Relaxed structures from a DFT study of SiMe2(NMe2)2 adsorbed on Mo(110), with half a layer of O in threefold hollows (2×1)

They can include metastable forms and reference structures, such as a clean host or a free molecule. Learned potentials proposed many of the starting structures, and made any amorphous part.

A slab (C6H18Mo64N2O8Si), relaxed in r2SCAN+rVV10 with the first 32 atoms held:
99
Lattice="10.8912 0 0 -3.6304 10.2683 0 0 0 29" pbc="T T F"
Mo 0.908 1.284 5
Mo 3.63 1.284 5
Mo 6.353 1.284 5
Mo 9.076 1.284 5
Mo 0 3.851 5
Mo 2.723 3.851 5
Mo 5.446 3.851 5
Mo 8.168 3.851 5
Mo -0.908 6.418 5
Mo 1.815 6.418 5
Mo 4.538 6.418 5
Mo 7.261 6.418 5
Mo -1.815 8.985 5
Mo 0.908 8.985 5
Mo 3.63 8.985 5
Mo 6.353 8.985 5
Mo 0 0 7.223
Mo 2.723 0 7.223
Mo 5.446 0 7.223
Mo 8.168 0 7.223
Mo -0.908 2.567 7.223
Mo 1.815 2.567 7.223
Mo 4.538 2.567 7.223
Mo 7.261 2.567 7.223
Mo -1.815 5.134 7.223
Mo 0.908 5.134 7.223
Mo 3.63 5.134 7.223
Mo 6.353 5.134 7.223
Mo -2.723 7.701 7.223
Mo 0 7.701 7.223
Mo 2.723 7.701 7.223
Mo 5.446 7.701 7.223
Mo 3.615 1.296 9.422
Mo 9.061 1.31 9.413
Mo 2.698 3.848 9.413
Mo 8.146 3.869 9.424
Mo 1.802 6.439 9.442
Mo 7.222 6.438 9.436
Mo 0.919 8.983 9.444
Mo 6.329 8.995 9.445
Mo 0.899 1.285 9.477
Mo 6.347 1.294 9.474
Mo -0.004 3.86 9.476
Mo 5.437 3.857 9.482
Mo -0.915 6.428 9.481
Mo 4.51 6.438 9.483
Mo -1.816 8.991 9.477
Mo 3.647 8.982 9.513
Mo 5.337 0.073 11.601
Mo 10.791 0.12 11.615
Mo 4.434 2.637 11.636
Mo 9.872 2.644 11.622
Mo 3.505 5.189 11.579
Mo 8.956 5.205 11.62
Mo 8.081 7.773 11.608
Mo 8.186 0 11.666
Mo 1.842 2.535 11.683
Mo 7.272 2.553 11.685
Mo 0.897 5.083 11.67
Mo 6.343 5.119 11.683
Mo 0.026 7.65 11.686
Mo -0.874 10.23 11.683
Mo 2.571 7.677 11.838
Mo 5.542 7.73 11.833
O 1.349 0.917 12.81
O 6.766 0.929 12.793
O 0.399 3.458 12.81
O 5.844 3.488 12.817
O -0.533 6.027 12.818
O 4.875 6.001 12.819
O -1.393 8.602 12.811
O 4.079 8.709 12.942
H 1.324 5.544 14.219
N 2.541 7.278 14.152
N 6.055 7.942 14.172
H -3.125 9.199 14.207
H 6.209 10.07 14.161
H 3.081 5.221 14.283
H 7.877 6.876 14.288
H 0.477 7.703 14.434
H 1.527 9.139 14.439
H 6.423 5.881 14.533
C 2.284 5.895 14.603
C 6.733 9.195 14.561
C 6.875 6.85 14.731
Si 4.222 8.037 14.727
C 1.449 8.095 14.745
H 7.326 0.245 14.895
C 3.905 9.688 15.574
H 2.221 5.843 15.694
H 6.762 9.3 15.653
H 6.998 6.963 15.812
H 1.49 8.048 15.841
H 4.642 5.894 16.121
H 4.762 9.96 16.193
C 4.417 6.949 16.278
H 3.064 9.596 16.263
H 3.505 7.01 16.878
H 5.215 7.371 16.894

A slab (C6H18Mo64N2O8Si), relaxed in r2SCAN+rVV10 with the first 32 atoms held:
99
Lattice="10.8912 0 0 -3.6304 10.2683 0 0 0 29" pbc="T T F"
Mo 0.908 1.284 5
Mo 3.63 1.284 5
Mo 6.353 1.284 5
Mo 9.076 1.284 5
Mo 0 3.851 5
Mo 2.723 3.851 5
Mo 5.446 3.851 5
Mo 8.168 3.851 5
Mo -0.908 6.418 5
Mo 1.815 6.418 5
Mo 4.538 6.418 5
Mo 7.261 6.418 5
Mo -1.815 8.985 5
Mo 0.908 8.985 5
Mo 3.63 8.985 5
Mo 6.353 8.985 5
Mo 0 0 7.223
Mo 2.723 0 7.223
Mo 5.446 0 7.223
Mo 8.168 0 7.223
Mo -0.908 2.567 7.223
Mo 1.815 2.567 7.223
Mo 4.538 2.567 7.223
Mo 7.261 2.567 7.223
Mo -1.815 5.134 7.223
Mo 0.908 5.134 7.223
Mo 3.63 5.134 7.223
Mo 6.353 5.134 7.223
Mo -2.723 7.701 7.223
Mo 0 7.701 7.223
Mo 2.723 7.701 7.223
Mo 5.446 7.701 7.223
Mo 3.61 1.291 9.427
Mo 9.054 1.3 9.424
Mo 8.148 3.864 9.424
Mo 7.244 6.436 9.419
Mo 0.889 8.998 9.427
Mo 6.335 9.013 9.415
Mo 0.903 1.295 9.48
Mo 6.342 1.289 9.484
Mo -0.006 3.861 9.485
Mo 2.71 3.877 9.452
Mo 5.427 3.871 9.484
Mo -0.913 6.424 9.478
Mo 1.821 6.416 9.454
Mo 4.534 6.424 9.499
Mo -1.822 8.993 9.479
Mo 3.621 8.997 9.477
Mo 5.335 0.068 11.643
Mo 10.774 0.083 11.624
Mo 4.409 2.643 11.599
Mo 9.856 2.639 11.625
Mo 8.952 5.215 11.622
Mo 2.615 7.774 11.615
Mo 8.067 7.798 11.606
Mo 1.808 2.528 11.682
Mo 7.263 2.535 11.685
Mo 0.916 5.092 11.692
Mo 6.367 5.121 11.673
Mo 0.02 7.664 11.694
Mo 5.467 7.691 11.661
Mo -0.89 10.233 11.694
Mo 4.546 10.249 11.69
Mo 3.507 5.156 11.855
O 1.302 0.898 12.813
O 6.732 0.915 12.822
O 0.365 3.461 12.817
O 5.832 3.479 12.79
O -0.515 6.038 12.811
O 5.043 6.13 12.842
O -1.415 8.606 12.812
O 4.036 8.618 12.8
H 7.539 5.245 13.895
H 2.204 2.944 14.231
H 1.134 4.985 14.41
H 3.954 2.773 14.518
N 3.242 4.769 14.543
H 2.022 6.51 14.587
H 6.885 6.665 14.736
C 3.054 3.325 14.799
H 4.51 7.742 14.773
H 7.035 2.994 14.921
C 1.98 5.466 14.9
C 7.19 5.631 14.891
N 6.137 4.832 15.433
H 8.084 5.611 15.529
Si 4.531 5.397 15.683
C 4.476 7.25 15.743
C 6.588 3.497 15.786
H 2.833 3.12 15.855
H 1.781 5.433 15.98
H 5.76 2.878 16.13
H 3.562 7.573 16.248
H 5.315 7.608 16.347
H 7.34 3.537 16.585
C 4.068 4.774 17.395
H 4.264 3.714 17.558
H 3.027 4.96 17.665
H 4.69 5.327 18.105

The free adsorbate (C6H18N2Si), relaxed in r2SCAN+rVV10:
27
C6H18N2Si
Si -0.046 0.153 0.557
C -0.224 1.909 1.18
H -1.094 2.05 1.824
H 0.66 2.166 1.77
H -0.291 2.627 0.36
C -0.031 -1.003 2.029
H 0.728 -0.743 2.77
H 0.132 -2.041 1.73
H -1.001 -0.954 2.53
C 1.612 0.536 -1.608
N 1.405 -0.12 -0.333
C 2.642 -0.586 0.254
H 2.081 -0.149 -2.326
H 0.656 0.856 -2.024
H 2.265 1.418 -1.522
H 3.154 -1.279 -0.425
H 2.453 -1.116 1.187
H 3.343 0.236 0.466
C -2.612 0.538 -0.517
N -1.338 -0.145 -0.544
C -1.391 -1.383 -1.294
H -3.399 -0.063 -0.035
H -2.954 0.758 -1.537
H -2.535 1.483 0.018
H -0.409 -1.857 -1.307
H -1.69 -1.195 -2.333
H -2.114 -2.096 -0.87

A slab (C6H18Mo64N2O8Si), relaxed in rev-vdW-DF2 with the first 32 atoms held:
99
Lattice="10.9054 0 0 -3.6351 10.2817 0 0 0 29.0377" pbc="T T F"
Mo 0.909 1.286 5.007
Mo 3.635 1.286 5.007
Mo 6.361 1.286 5.007
Mo 9.088 1.286 5.007
Mo 0 3.856 5.007
Mo 2.727 3.856 5.007
Mo 5.453 3.856 5.007
Mo 8.179 3.856 5.007
Mo -0.909 6.426 5.007
Mo 1.817 6.426 5.007
Mo 4.544 6.426 5.007
Mo 7.27 6.426 5.007
Mo -1.817 8.997 5.007
Mo 0.909 8.997 5.007
Mo 3.635 8.997 5.007
Mo 6.361 8.997 5.007
Mo 0 0 7.232
Mo 2.727 0 7.232
Mo 5.453 0 7.232
Mo 8.179 0 7.232
Mo -0.909 2.57 7.232
Mo 1.817 2.57 7.232
Mo 4.544 2.57 7.232
Mo 7.27 2.57 7.232
Mo -1.817 5.141 7.232
Mo 0.909 5.141 7.232
Mo 3.635 5.141 7.232
Mo 6.361 5.141 7.232
Mo -2.727 7.711 7.232
Mo 0 7.711 7.232
Mo 2.727 7.711 7.232
Mo 5.453 7.711 7.232
Mo 3.619 1.299 9.434
Mo 9.072 1.313 9.423
Mo 2.7 3.853 9.422
Mo 8.155 3.876 9.434
Mo 7.229 6.447 9.447
Mo 0.899 1.287 9.488
Mo 6.354 1.296 9.485
Mo -0.005 3.865 9.488
Mo 5.443 3.861 9.494
Mo -0.919 6.436 9.492
Mo 1.804 6.45 9.453
Mo 4.517 6.451 9.497
Mo -1.819 9.004 9.487
Mo 0.92 8.995 9.455
Mo 3.649 8.991 9.528
Mo 6.334 9.007 9.458
Mo 5.343 0.078 11.617
Mo 10.803 0.125 11.628
Mo 4.435 2.646 11.65
Mo 9.882 2.657 11.638
Mo 3.504 5.202 11.592
Mo 8.964 5.219 11.635
Mo 8.088 7.792 11.62
Mo 8.191 0.005 11.677
Mo 1.837 2.544 11.694
Mo 7.273 2.566 11.693
Mo 0.889 5.095 11.68
Mo 6.341 5.133 11.693
Mo 0.019 7.666 11.696
Mo -0.883 10.249 11.693
Mo 2.571 7.69 11.866
Mo 5.537 7.745 11.859
O 1.353 0.92 12.835
O 6.778 0.94 12.813
O 0.404 3.466 12.836
O 5.854 3.497 12.84
O -0.53 6.037 12.842
O 4.879 6.009 12.842
O -1.394 8.616 12.834
O 4.076 8.736 12.959
N 2.531 7.311 14.202
N 6.043 7.951 14.227
H 6.245 10.085 14.194
H 3.097 5.252 14.345
H 1.326 5.558 14.27
H 7.843 6.83 14.334
H -3.114 9.172 14.269
H 0.455 7.722 14.483
H 1.497 9.177 14.466
H 6.355 5.873 14.605
C 6.747 9.197 14.615
C 2.287 5.923 14.662
C 6.839 6.838 14.792
C 1.43 8.13 14.79
Si 4.209 8.081 14.8
H 7.308 0.292 14.894
C 3.893 9.765 15.601
H 6.767 9.312 15.715
H 2.217 5.878 15.762
H 6.976 6.961 15.879
H 1.472 8.096 15.895
H 4.763 10.059 16.206
H 4.615 5.959 16.25
H 3.052 9.686 16.305
C 4.39 7.026 16.387
H 3.468 7.103 16.983
H 5.194 7.462 17.001

A slab (C6H18Mo64N2O8Si), relaxed in vdW-DF2 with the first 32 atoms held:
99
Lattice="11.1831 0 0 -3.7277 10.5435 0 0 0 29.7772" pbc="T T F"
Mo 0.932 1.318 5.134
Mo 3.727 1.318 5.134
Mo 6.523 1.318 5.134
Mo 9.319 1.318 5.134
Mo 0 3.954 5.134
Mo 2.796 3.954 5.134
Mo 5.592 3.954 5.134
Mo 8.387 3.954 5.134
Mo -0.932 6.59 5.134
Mo 1.864 6.59 5.134
Mo 4.66 6.59 5.134
Mo 7.456 6.59 5.134
Mo -1.864 9.226 5.134
Mo 0.932 9.226 5.134
Mo 3.727 9.226 5.134
Mo 6.523 9.226 5.134
Mo 0 0 7.417
Mo 2.796 0 7.417
Mo 5.592 0 7.417
Mo 8.387 0 7.417
Mo -0.932 2.636 7.417
Mo 1.864 2.636 7.417
Mo 4.66 2.636 7.417
Mo 7.456 2.636 7.417
Mo -1.864 5.272 7.417
Mo 0.932 5.272 7.417
Mo 3.727 5.272 7.417
Mo 6.523 5.272 7.417
Mo -2.796 7.907 7.417
Mo 0 7.907 7.417
Mo 2.796 7.907 7.417
Mo 5.592 7.907 7.417
Mo 0.928 1.326 9.739
Mo 3.707 1.334 9.682
Mo 6.519 1.329 9.737
Mo 9.298 1.34 9.677
Mo -0.002 3.963 9.738
Mo 2.775 3.967 9.68
Mo 5.588 3.961 9.741
Mo 8.366 3.972 9.682
Mo -0.935 6.599 9.74
Mo 1.845 6.611 9.687
Mo 4.652 6.601 9.739
Mo 7.434 6.606 9.682
Mo -1.867 9.233 9.739
Mo 0.918 9.239 9.69
Mo 3.724 9.231 9.745
Mo 6.504 9.242 9.679
Mo 5.46 0.088 11.94
Mo 11.056 0.096 11.935
Mo 10.119 2.725 11.944
Mo 3.591 5.357 11.932
Mo 9.183 5.356 11.945
Mo 8.255 7.995 11.942
Mo 1.896 2.597 12.013
Mo 7.484 2.605 12.011
Mo 4.529 2.72 11.951
Mo 0.955 5.233 12.001
Mo 6.55 5.233 12.01
Mo 0.028 7.869 12.01
Mo 5.626 7.876 12.008
Mo 2.659 7.982 11.999
Mo -0.899 10.504 12.015
Mo 4.692 10.517 11.994
O 1.343 0.925 13.137
O 6.938 0.931 13.13
O 0.411 3.562 13.135
O 5.996 3.566 13.143
O -0.528 6.196 13.135
O 5.061 6.195 13.129
O -1.455 8.832 13.138
O 4.162 8.866 13.129
H 6.473 8.038 14.656
H 1.557 5.556 14.938
H 0.174 7.431 15.199
H 3.295 5.618 15.291
H 3.439 10.409 15.332
H 5.791 9.502 15.385
C 2.312 5.956 15.622
N 2.257 7.438 15.626
C 6.152 8.5 15.612
H 5.903 5.778 15.782
H 0.796 8.982 15.776
C 0.866 7.9 15.9
H 7.057 8.584 16.231
N 5.131 7.702 16.279
C 3.375 10.111 16.379
H 2.103 5.515 16.612
Si 3.509 8.251 16.629
C 5.634 6.372 16.666
H 2.421 10.475 16.77
H 7.892 0.083 16.934
H 0.528 7.644 16.917
H 4.883 5.818 17.228
H 6.528 6.465 17.297
C 3.146 7.836 18.449
H 3.191 6.764 18.66
H 2.15 8.182 18.74
H 3.872 8.331 19.1
